Relaxed structures: R-3 ZnPtF6(01-12) on Cm ScAl3N4(010) [wurtzite (11-20)]

2 cells of ZnPtF6(01-12) on 1 of ScAl3N4(010), with [01-1-1] along [001]; the film is strained by +3.8% and +3.5% in the plane and −1.1% along its normal. The learned potential PET-MAD placed the film on the substrate, for up to three pairs of terminations. DFT then relaxed up to 6 Å on each side of the interface, with the rest of the substrate held and the rest of the film rigid, and the same atoms of each slab alone.

The interface (36 Al, 60 F, 48 N, 10 Pt, 12 Sc and 10 Zn atoms), relaxed in r2SCAN+rVV10:
176
Lattice="5.592 0 0 0.0003 10.1111 0 0 0 50.4" pbc="T T F"
Sc 2.716 4.989 7.244
N 4.553 9.406 7.325
N 4.642 4.471 7.527
N 2.858 1.934 7.61
N 2.779 6.927 7.605
Al 3.014 0.13 7.694
Al 4.407 7.66 7.728
Al 4.484 2.709 7.821
N 1.727 4.414 8.938
Sc 0.026 10.06 8.92
Al 5.574 5.096 9.017
N 0.006 2.033 9.115
Al 1.829 2.548 9.065
N 0.002 7.06 9.072
Al 1.869 7.601 9.06
N 2.005 9.515 9.058
Sc 2.772 5.04 10.596
N 4.581 9.48 10.596
Al 2.841 0.035 10.664
N 2.82 2.008 10.669
Al 4.686 2.615 10.706
N 4.776 4.523 10.661
N 2.784 7.117 10.684
Al 4.636 7.603 10.69
N 0.002 2.079 12.25
Al 1.863 2.544 12.25
N 1.758 4.414 12.25
Al 0.037 5.108 12.25
N 0.039 7.068 12.25
Al 1.907 7.681 12.25
N 1.998 9.583 12.25
Sc 0.002 10.11 12.25
Al 2.833 0.052 13.851
N 2.835 2.012 13.851
Al 4.702 2.625 13.851
N 4.794 4.527 13.851
Sc 2.797 5.054 13.851
N 2.798 7.134 13.851
Al 4.659 7.6 13.851
N 4.554 9.47 13.851
N 0.002 2.079 15.452
Al 1.863 2.544 15.452
N 1.758 4.414 15.452
Al 0.037 5.108 15.452
N 0.039 7.068 15.452
Al 1.907 7.681 15.452
N 1.998 9.583 15.452
Sc 0.002 10.11 15.452
Al 2.833 0.052 17.052
N 2.835 2.012 17.052
Al 4.702 2.625 17.052
N 4.794 4.527 17.052
Sc 2.797 5.054 17.052
N 2.798 7.134 17.052
Al 4.659 7.6 17.052
N 4.554 9.47 17.052
N 0.002 2.079 18.653
Al 1.863 2.544 18.653
N 1.758 4.414 18.653
Al 0.037 5.108 18.653
N 0.039 7.068 18.653
Al 1.907 7.681 18.653
N 1.998 9.583 18.653
Sc 0.002 10.11 18.653
Al 4.695 2.615 20.249
N 4.788 4.518 20.244
N 2.804 7.101 20.23
Al 4.652 7.599 20.234
Al 2.835 0.047 20.257
N 2.823 2.018 20.261
Sc 2.789 5.024 20.294
N 4.564 9.472 20.261
Al 0.023 5.086 21.842
N 0.038 7.051 21.833
Al 1.907 7.642 21.814
N 1.999 9.542 21.838
N 5.575 2.064 21.85
Al 1.835 2.54 21.858
N 1.763 4.417 21.941
Sc 0.015 10.103 21.873
N 2.781 1.973 23.436
Al 4.637 2.57 23.449
N 4.742 4.479 23.396
N 2.822 7.035 23.375
Al 4.621 7.615 23.375
Al 2.787 0.029 23.46
N 4.546 9.49 23.454
Sc 2.746 4.966 23.632
N 0.049 1.862 24.921
Al 5.571 5.104 24.921
N 0.154 6.969 24.851
Al 1.915 7.636 24.887
Al 1.795 2.477 25.008
N 1.854 9.48 24.969
N 1.569 4.318 25.238
Sc 5.486 9.939 25.207
F 3.773 3.292 25.542
F 3.903 8.373 25.593
F 4.247 5.517 26.215
F 2.198 6.847 26.393
F 4.081 0.582 26.548
F 2.033 1.725 26.539
Pt 4.935 7.312 26.799
Pt 4.836 2.379 26.864
Zn 2.387 9.63 26.955
Zn 2.181 4.535 27.083
F 0.287 8.989 27.223
F 0.163 3.981 27.466
F 3.531 8.197 28.035
F 3.395 3.195 28.071
F 0.098 1.533 28.42
F 0.201 6.499 28.374
F 2.611 0.441 28.703
F 2.677 5.539 28.696
F 1.814 8.262 29.942
F 1.808 3.222 29.957
F 4.657 3.89 30.071
F 4.662 8.935 30.067
Zn 0.119 2.174 30.398
Zn 0.124 7.219 30.394
Pt 2.937 4.735 30.462
Pt 2.932 9.781 30.46
F 1.286 0.59 30.971
F 3.99 1.229 30.985
F 1.287 5.645 30.971
F 3.99 6.284 30.985
F 0.395 2.999 32.229
F 3.215 3.928 32.195
F 0.395 8.054 32.229
F 3.215 8.983 32.195
F 5.194 0.655 33.44
F 5.194 5.711 33.44
F 2.308 1.293 33.461
F 2.308 6.349 33.461
Pt 0.644 2.203 33.997
Zn 3.441 4.729 33.995
Pt 0.645 7.258 33.997
Zn 3.441 9.785 33.995
F 4.578 3.118 34.535
F 4.579 8.173 34.535
F 1.69 3.756 34.55
F 1.69 8.812 34.55
F 3.687 0.471 35.794
F 0.915 1.4 35.76
F 3.687 5.526 35.794
F 0.915 6.455 35.76
F 2.893 3.183 37.004
F 0.007 3.821 37.026
F 2.893 8.238 37.004
F 0.008 8.877 37.026
Pt 3.948 4.729 37.548
Pt 3.948 9.785 37.548
Zn 1.158 2.213 37.583
Zn 1.158 7.268 37.583
F 2.302 0.579 38.099
F 5.024 1.208 38.118
F 2.302 5.635 38.099
F 5.025 6.264 38.118
F 4.19 3.903 39.296
F 4.19 8.959 39.296
F 1.397 2.945 39.407
F 1.397 8.001 39.407
F 0.434 0.697 40.809
F 3.237 1.254 40.794
F 0.434 5.753 40.809
F 3.237 6.309 40.794
Zn 4.364 4.679 41.081
Zn 4.364 9.734 41.081
Pt 1.586 2.22 41.262
Pt 1.586 7.275 41.262
F 5.546 3.204 41.747
F 2.73 3.743 41.741
F 5.546 8.26 41.747
F 2.73 8.799 41.741
F 1.748 1.545 43.015
F 1.748 6.6 43.015

The strained slab of R-3 ZnPtF6(01-12) alone (60 F, 10 Pt and 10 Zn atoms), relaxed in r2SCAN+rVV10:
80
Lattice="5.592 0 0 0.0003 10.1111 0 0 0 32" pbc="T T F"
F 5.184 2.748 6.988
F 5.184 7.805 6.989
F 4.216 0.561 8.283
F 1.392 1.106 8.265
F 4.216 5.618 8.282
F 1.392 6.162 8.265
Pt 5.354 2.088 8.748
Pt 5.354 7.144 8.749
Zn 2.574 4.686 8.929
Zn 2.575 9.741 8.929
F 3.703 3.057 9.199
F 0.911 3.619 9.184
F 3.703 8.112 9.201
F 0.911 8.675 9.185
F 5.555 1.375 10.604
F 5.555 6.431 10.604
F 2.745 0.412 10.713
F 2.745 5.467 10.713
F 1.921 3.114 11.889
F 4.635 3.741 11.906
F 1.921 8.169 11.889
F 4.635 8.797 11.906
Zn 0.191 2.105 12.415
Zn 0.191 7.161 12.415
Pt 2.993 4.645 12.456
Pt 2.994 9.701 12.456
F 1.345 0.497 12.977
F 4.048 1.136 12.991
F 1.345 5.553 12.977
F 4.048 6.192 12.991
F 0.454 2.906 14.235
F 3.273 3.835 14.201
F 0.454 7.962 14.235
F 3.274 8.891 14.201
F 5.252 0.563 15.445
F 5.252 5.618 15.445
F 2.366 1.201 15.467
F 2.366 6.256 15.467
Pt 0.703 2.11 16.003
Zn 3.5 4.637 16.001
Pt 0.703 7.166 16.003
Zn 3.5 9.692 16.001
F 4.637 3.025 16.541
F 4.637 8.081 16.541
F 1.748 3.664 16.556
F 1.748 8.72 16.556
F 3.745 0.378 17.799
F 0.973 1.307 17.765
F 3.745 5.434 17.799
F 0.973 6.363 17.765
F 2.952 3.091 19.01
F 0.066 3.729 19.032
F 2.952 8.146 19.01
F 0.066 8.784 19.032
Zn 1.216 2.12 19.588
Pt 4.007 4.637 19.554
Zn 1.216 7.176 19.588
Pt 4.007 9.692 19.554
F 2.36 0.487 20.105
F 5.083 1.116 20.124
F 2.361 5.542 20.105
F 5.083 6.171 20.124
F 4.248 3.811 21.302
F 4.248 8.866 21.302
F 1.456 2.853 21.413
F 1.456 7.908 21.413
F 0.493 0.605 22.815
F 3.295 1.161 22.8
F 0.493 5.66 22.815
F 3.295 6.217 22.8
Zn 4.422 4.586 23.087
Zn 4.423 9.642 23.087
Pt 1.644 2.127 23.268
Pt 1.645 7.183 23.268
F 2.788 3.651 23.747
F 2.788 8.706 23.747
F 0.012 3.112 23.753
F 0.012 8.167 23.753
F 1.807 1.452 25.021
F 1.807 6.508 25.021
